Relaxed surfaces of Ca2Co12P7 (P-6)

Miller indices refer to the conventional cell with roughly a = 9.0 Å, c = 3.6 Å. A slab's termination, or an adsorbate's site, needn't be the most stable one. Unless it was free, the lattice is the bulk crystal's, which may come from another functional.

A (10-10) slab (4 Ca, 24 Co and 14 P atoms, net moment 16.4 μB), relaxed in r2SCAN with the first 16 atoms held:
42
Lattice="3.5917 0 0 0 8.9291 0 0 0 29.2966" pbc="T T F"
Co 0 3.076 11.728
Co 1.796 1.501 12.828
P 1.796 8.133 13.05
Co 0 6.768 13.313
Ca 1.796 4.465 13.586
P 0 2.34 13.833
Co 0 0.176 14.054
Co 1.796 7.597 15.243
P 0 5.741 15.302
Co 1.796 1.463 15.47
Co 0 3.55 15.717
P 0 0 16.164
Co 1.796 5.29 16.531
P 1.796 3.095 17.031
Co 0 7.014 17.066
Co 0 1.739 17.37
P 0 1.333 7.584
Co 1.796 3.182 7.766
Co 1.796 5.751 7.952
Co 0 8.118 8.125
P 0 4.525 8.154
Co 1.796 0.866 8.78
Co 0 2.634 9.337
P 1.796 7.556 9.277
Co 0 6.182 9.617
Co 1.796 4.374 10.191
P 1.796 2.199 10.676
Ca 0 0.023 10.995
Co 1.796 6.635 11.391
P 0 5.305 11.602
Co 1.796 8.805 17.781
P 1.796 6.657 18.41
Ca 0 4.485 18.764
Co 1.796 2.137 19.111
P 0 0.828 19.346
Co 0 7.586 19.449
Co 1.796 6.079 20.59
Co 0 2.412 20.819
P 1.796 3.637 20.912
P 0 6.912 21.545
Ca 1.796 0.161 21.572
Co 0 4.72 21.667

A (12-31) slab (10 Ca, 60 Co and 35 P atoms, net moment 37.8 μB), relaxed in r2SCAN with the first 33 atoms held:
105
Lattice="9.6244 0 0 1.4613 11.3664 0 0 0 25.5513" pbc="T T F"
Co 4.829 0.617 10.844
P 9.468 0.451 10.92
Co 8.379 2.386 11.037
Co 2.01 4.193 11.015
P 2.802 1.91 11.097
P 7.775 9.889 11.132
P 2.248 6.755 11.24
P 4.194 9.719 12.044
Co 9.309 4.442 12.217
Co 6.095 2.577 12.326
P 8.283 6.473 12.268
P 5.003 4.567 12.381
Co 0.896 2.14 12.568
Ca 5.603 7.327 12.609
Co 2.258 10.745 12.638
Co 2.964 0.522 12.688
Co 6.326 10.196 12.79
Co 3.075 5.649 12.922
Co 2.775 8.177 12.865
Co 8.457 8.658 12.862
Ca 7.614 0.156 12.987
Co 3.489 3.059 13.111
P 8.128 2.894 13.187
Co 7.039 4.828 13.304
Co 10.294 6.635 13.282
P 4.973 0.965 13.399
P 1.461 4.352 13.364
P 10.532 9.198 13.507
P 1.392 0.794 14.311
Co 7.969 6.885 14.484
P 6.943 8.915 14.535
Co 4.754 5.019 14.593
P 3.663 7.01 14.648
P 6.918 4.912 7.476
Ca 8.333 2.459 7.674
Co 3.799 10.986 7.726
P 1.416 1.562 7.845
Co 10.131 9.186 7.936
P 9.073 11.05 7.935
Co 7.039 7.15 8.117
Ca 2.197 6.62 8.159
Co 4.987 8.742 8.192
Co 5.074 5.783 8.267
Co 5.778 0.847 8.387
Co 5.527 3.284 8.354
Co 1.571 3.697 8.363
Co 8.924 5.307 8.361
P 2.661 9.375 8.609
Co 1.516 11.345 8.74
P 9.097 7.467 8.805
Co 7.647 9.545 8.77
P 5.652 10.852 8.752
Co 3.363 1.683 8.923
P 3.631 4.256 8.896
P 5.503 7.306 9.793
Co 1.001 1.992 9.992
P 9.63 4 9.972
Co 7.443 0.176 10.094
P 6.364 2.133 10.096
Ca 6.945 4.883 10.33
Co 3.633 11.041 10.343
Co 3.574 8.301 10.381
Co 9.821 6.202 10.546
Co 7.664 7.727 10.547
Co 5.754 9.479 10.451
Co 4.09 5.728 10.588
Co 4.423 3.228 10.665
Ca 10.42 9.069 10.708
Co 9.135 4.523 14.824
Co 9.097 1.812 14.888
Ca 4.271 9.78 14.878
Co 1.626 2.966 14.964
Co 3.515 1.285 15.075
Co 1.491 10.64 15.126
Co 7.119 11.085 15.094
Ca 6.269 2.599 15.248
Co 1.77 8.104 15.155
Co 2.119 5.538 15.346
Co 8.995 9.124 15.44
P 6.773 5.349 15.512
P 9.736 6.808 15.574
Co 5.684 7.275 15.563
P 7.763 0.228 15.739
P 3.635 3.432 15.724
P 9.677 3.228 16.642
Co 6.725 9.299 16.764
P 5.633 11.327 16.812
Co 3.407 7.466 16.899
P 2.323 9.459 16.947
Co 7.703 4.165 17.131
Co 9.799 5.398 17.127
Co 7.746 6.892 17.123
Co 8.22 1.691 17.289
Co 4.353 2.088 17.318
Co 2.146 3.828 17.273
Co 10.357 7.872 17.407
Co 10.088 10.495 17.395
Ca 1.47 0.89 17.465
Co 6.266 0.214 17.57
P 5.488 7.757 17.693
Co 4.408 9.651 17.653
P 2.156 5.943 17.77
P 8.552 9.109 17.795
Ca 4.942 5.02 17.899
P 6.38 2.529 18.087

A (11-20) slab (6 Ca, 36 Co and 21 P atoms, net moment 24.9 μB), relaxed in r2SCAN with the first 26 atoms held:
63
Lattice="3.5917 0 0 0 15.4657 0 0 0 28.5892" pbc="T T F"
Co 0 10.778 11.975
Ca 1.796 2.578 12.15
Ca 0 7.733 12.15
P 0 12.888 12.15
Co 1.796 14.502 12.281
P 1.796 9.774 12.947
Co 0 4.709 13.065
Co 0 0.72 13.538
P 1.796 6.022 13.52
Co 1.796 11.967 13.482
Co 0 13.791 14.065
P 0 2.825 14.274
Co 0 10.037 14.311
P 1.796 15.135 14.449
Co 1.796 8.123 14.476
Co 0 6.362 14.875
Co 1.796 1.819 15.113
Co 1.796 4.462 15.151
P 0 12.026 15.338
P 0 8.347 15.767
Co 1.796 13.256 15.79
Co 0 3.045 16.439
Ca 0 0 16.615
P 0 5.155 16.615
Ca 1.796 10.31 16.615
Co 1.796 6.769 16.746
Co 0 3.1 7.612
P 0 5.26 7.589
Ca 0 15.446 7.619
Co 1.796 6.427 7.976
P 1.796 2.048 8.485
Co 0 12.411 8.751
P 1.796 13.755 9.042
Co 1.796 4.16 9.215
Co 0 8.431 9.169
Co 0 6.031 9.649
P 0 10.517 9.792
Co 0 2.269 9.865
P 1.796 7.385 9.95
Co 1.796 0.384 9.975
Co 0 14.119 10.411
Co 1.796 9.56 10.632
Co 1.796 12.242 10.77
P 0 4.275 10.878
P 0 0.611 11.314
Co 1.796 5.54 11.362
P 1.796 2.06 17.41
Co 0 12.489 17.481
Co 1.796 4.258 17.876
Co 0 8.461 18.017
P 1.796 13.761 18.015
Co 0 6.07 18.517
Co 0 2.369 18.787
P 0 10.631 18.838
P 1.796 7.379 18.903
Co 1.796 0.438 18.97
Co 1.796 11.94 19.211
Co 0 14.148 19.302
Co 1.796 9.488 19.45
P 0 4.329 19.873
Co 1.796 5.52 20.123
P 0 0.661 20.205
Ca 1.796 2.567 21.171

A (21-31) slab (10 Ca, 60 Co and 35 P atoms, net moment 39.7 μB), relaxed in r2SCAN with the first 38 atoms held:
105
Lattice="9.6244 0 0 -1.4613 11.3664 0 0 0 26.0439" pbc="T T F"
P 0.156 5.131 10.974
Co 4.795 5.068 11.145
P 8.232 8.539 11.064
P 4.652 7.642 11.302
Co 3.869 2.629 11.474
Co 6.1 9.318 11.485
Co 2.828 0.319 11.733
Co 0.544 9.208 12.044
Co 6.77 0.352 12.212
P 8.285 2.039 12.345
Co 6.274 3.062 12.431
P 6.823 5.417 12.415
Co 8.729 6.9 12.536
Co 8.599 4.279 12.591
P 4.696 1.035 12.703
P 3.281 4.452 12.703
Ca 3.351 9.613 12.793
Co 1.245 5.392 12.894
Co 3.53 6.691 12.989
Ca 1.34 2.442 13.171
P 1.496 7.573 13.241
Co 8 9.343 13.18
P -0.052 10.981 13.331
Co 6.135 7.51 13.412
P 5.992 10.085 13.569
Co 5.209 5.072 13.741
Co 8.902 0.394 13.752
Co 4.169 2.761 14
Co 3.345 0.283 14.311
Co 8.111 2.794 14.479
P 0.001 4.481 14.612
Co 7.615 5.504 14.698
P 8.163 7.859 14.682
Co 0.445 9.342 14.803
Co 0.315 6.721 14.858
P 6.036 3.477 14.97
P 4.621 6.895 14.97
Ca 6.153 0.689 15.06
Co 7.37 4.204 7.739
Co 2.669 6.943 7.825
P 4.092 8.576 7.918
P 4.246 0.671 7.95
Ca 0.662 4.703 8.042
P 0.631 7.621 8.125
Co 4.504 10.781 8.084
Co 5.988 2.031 8.235
P -0.891 10.962 8.224
Ca 6.926 8.818 8.26
Co 2.143 9.464 8.257
Co 8.197 0.432 8.464
Co 0.763 1.731 8.616
P 8.423 2.594 8.647
Co 5.285 4.45 8.701
P 6.801 6.054 8.831
Co 3.508 2.648 8.939
P 3.27 5.152 8.943
Co 2.538 0.225 9.158
Co 4.76 6.885 9.195
Co -0.048 9.252 9.419
Co -0.816 6.722 9.667
Co 4.018 9.286 10.01
P 5.509 10.923 10.069
Co 4.947 0.565 10.243
P 5.473 2.966 10.179
Co 7.344 4.462 10.336
Co 7.274 1.835 10.356
P 1.958 2.026 10.433
P 1.882 9.981 10.425
Ca 1.999 7.165 10.517
Co -0.117 2.965 10.616
Co 2.174 4.253 10.684
Co 6.67 6.919 10.905
Ca -1.459 11.356 10.931
Co 2.56 7.854 15.225
Co 4.823 9.113 15.229
Ca 2.682 4.897 15.45
Co 7.35 9.951 15.538
P 2.785 2.046 15.582
P 2.766 10.016 15.551
Co 1.212 0.288 15.676
P 8.798 1.188 15.853
Co 0.642 2.854 15.93
Co 6.516 7.513 15.972
Co 5.541 5.223 16.329
Co 4.726 2.759 16.609
Co 3.646 0.448 16.85
Co -0.183 5.229 16.78
Co -0.687 7.881 16.786
P 1.321 7.004 16.959
Co 1.3 9.372 17.091
P 5.976 9.385 17.221
P 7.456 6.03 17.252
Co 4.019 10.271 17.322
Co 7.672 0.181 17.436
Co 2.514 2.635 17.703
Ca 7.391 3.213 17.688
Co -1.237 10.091 17.653
P 5.637 1.026 17.754
Co 0.207 1.318 17.835
P 4.028 4.427 17.864
Ca 4.044 7.35 17.903
P 1.92 0.041 17.984
P 0.556 3.534 18.024
Co 1.982 5.181 18.078
Co 7.217 7.991 18.33

A (11-21) slab (8 Ca, 48 Co and 28 P atoms, net moment 30.5 μB), relaxed in r2SCAN with the first 32 atoms held:
84
Lattice="9.6244 0 0 -2.8017 9.2076 0 0 0 26.2586" pbc="T T F"
Co 4.934 0.783 11.188
P 3.311 5.5 11.221
P 6.892 6.428 11.211
Co 7.259 1.923 11.642
Ca 0 0 11.752
P 1.941 2.064 11.794
P 5.482 3.069 11.752
Co 4.76 7.079 11.811
Co -0.095 2.928 12.21
Co 7.388 4.477 12.234
Co -0.797 6.835 12.326
Co 2.828 0.105 12.634
Co 2.189 4.163 12.623
Co 3.869 2.408 12.953
Co 6.77 0.019 13.107
P 0.156 4.956 13.084
Co 4.795 4.852 13.234
Ca 2.011 7.043 13.152
Co 6.66 6.686 13.461
P 8.285 1.621 13.651
P 4.696 0.56 13.751
Co 6.274 2.592 13.986
P 4.652 7.309 14.019
P -1.392 8.236 14.01
Co -1.025 3.732 14.441
Ca 1.34 1.809 14.551
P 3.281 3.872 14.592
P 6.823 4.878 14.551
Co 6.1 8.888 14.61
Co 1.245 4.736 15.009
Co -0.896 6.286 15.033
Co 0.544 8.643 15.124
Co 1.3 5.725 7.706
Co 4.029 3.148 7.935
Co 2.19 1.441 7.974
P 2.753 7.248 8.134
P -0.728 6.196 8.18
P 1.947 3.682 8.371
P 5.524 4.54 8.538
Ca 5.601 7.382 8.57
Co 0.762 8.056 8.646
Co 5.994 0.112 8.864
P 4.204 1.248 8.892
P 0.639 0.286 9.015
Co 3.438 5.324 9.001
Co 7.476 5.054 9.435
Co 8.196 1.069 9.459
Co 5.984 2.637 9.576
Co 0.81 2.361 9.848
Co -1.353 7.509 9.818
Co 2.559 0.598 10.203
P 8.392 3.137 10.171
Ca 0.662 5.196 10.352
Co 2.672 7.419 10.354
Co 3.402 3.097 10.464
Co 5.321 4.913 10.698
P 4.168 9.003 10.837
P 0.568 7.961 10.973
Co 4.16 1.932 15.449
Co 3.511 5.966 15.395
Co 5.179 4.227 15.718
P 1.479 6.749 15.837
Ca 3.361 8.863 15.941
Co 8.111 1.864 15.965
Co 6.052 6.69 15.981
Co -1.632 8.432 16.302
P 6.05 2.393 16.545
P 0.016 3.459 16.502
Co 7.635 4.478 16.681
P 2.73 0.836 16.836
P 5.987 9.121 16.87
Co 0.627 1.491 17.193
Co 0.382 5.495 17.202
P 4.528 5.721 17.397
P -1.362 6.622 17.384
Co 0.595 8.061 17.648
Ca 2.643 3.619 17.686
Co 2.574 6.65 17.725
Co 4.679 1.209 17.809
Co 5.637 3.847 18.097
Co 4.77 7.793 18.18
Co 6.475 5.987 18.362
P 2.724 8.599 18.708
Ca 7.523 1.639 18.857

A (20-21) slab (8 Ca, 48 Co and 28 P atoms, net moment 35.9 μB), relaxed in r2SCAN with the first 32 atoms held:
84
Lattice="8.9291 0 0 4.4646 10.5545 0 0 0 25.4596" pbc="T T F"
Co 6.379 3.672 10.973
Co 5.797 6.23 11.048
Co 2.326 0.936 11.063
Co 6.626 8.866 11.05
Co 2.725 3.449 11.18
Co 3.001 6.063 11.203
P 11.053 8.485 11.404
Co 4.289 8.323 11.554
Co 8.104 5.286 11.925
Co 11.892 10.444 12.036
Ca 8.929 2.445 12.113
P 5.261 10.281 12.187
P 10.299 4.92 12.265
P 7.653 7.409 12.404
P 3.617 1.994 12.531
Co 5.853 1.917 12.603
Ca 8.929 9.888 12.552
Co 9.844 7.104 12.687
Co 4.596 4.373 12.773
P 4.465 6.778 12.99
P 6.763 3.909 13.204
Co 6.379 6.116 13.605
Co 2.161 0.756 13.681
Co 2.326 3.381 13.695
Co 5.797 8.674 13.679
Co 2.725 5.893 13.812
Co 11.93 8.508 13.834
P 6.589 0.375 14.036
Co 8.754 0.213 14.186
Co 8.104 7.73 14.556
Co 7.428 2.334 14.667
Ca 8.929 4.889 14.745
P 4.447 2.162 7.751
Co 8.924 10.214 7.784
P 10.978 9.493 8.013
Co 6.313 1.267 8.411
Co 6.907 8.932 8.549
Co 2.77 1.148 8.62
Co 5.732 3.794 8.612
Co 6.591 6.413 8.551
Co 3.101 3.678 8.746
P 11.174 5.883 8.907
Co 4.348 5.875 8.969
Ca 4.479 10.541 9.144
Co 8.076 2.785 9.319
Co 11.856 7.957 9.357
P 5.194 7.832 9.504
P 1.364 2.475 9.586
P 7.674 4.889 9.662
Ca 9.002 7.447 9.693
P 8.097 10.161 9.92
Co 9.827 4.627 10.019
Co 10.335 10.059 10.041
Co 4.602 1.914 10.262
P 4.473 4.334 10.397
P 6.798 1.461 10.576
P 9.736 2.159 14.809
P 10.296 7.354 14.942
P 7.617 9.854 14.989
Ca 4.471 1.809 15.168
P 3.597 4.457 15.228
Co 9.816 9.505 15.223
Co 5.831 4.394 15.313
Co 4.571 6.872 15.389
P 4.484 9.304 15.749
P 6.797 6.393 15.799
Co 1.419 0.561 16.248
Co 7.411 0.444 16.301
Co 6.42 8.547 16.251
Co 2.112 3.205 16.364
Co 11.236 5.841 16.386
Co 11.63 8.365 16.481
P 6.585 2.82 16.743
Co 8.755 2.559 16.799
Co 8.132 10.202 17.048
Co 7.479 4.81 17.199
P 10.285 9.883 17.345
P 9.65 4.585 17.43
P 3.133 1.644 17.619
P 3.723 6.918 17.645
Co 5.867 6.706 17.748
Ca 8.97 7.373 17.684
Co 5.347 1.354 17.798
Ca 4.295 4.172 18.087
